Relaxed crystal structures

PrTeCl (P4/nmm), relaxed in r2SCAN+rVV10:
{"group": "P4/nmm", "origin": 2, "cell": {"a": 4.484, "c": 8.24}, "sites": [["Pr", "2c", 0.25, 0.25, 0.2397], ["Te", "2c", 0.25, 0.25, 0.6363], ["Cl", "2a", 0.75, 0.25, 0]]}

PrSeF (P4/nmm), relaxed in r2SCAN+rVV10:
{"group": "P4/nmm", "origin": 2, "cell": {"a": 4.07, "c": 7.143}, "sites": [["Pr", "2c", 0.25, 0.25, 0.217], ["Se", "2c", 0.25, 0.25, 0.6483], ["F", "2a", 0.75, 0.25, 0]]}
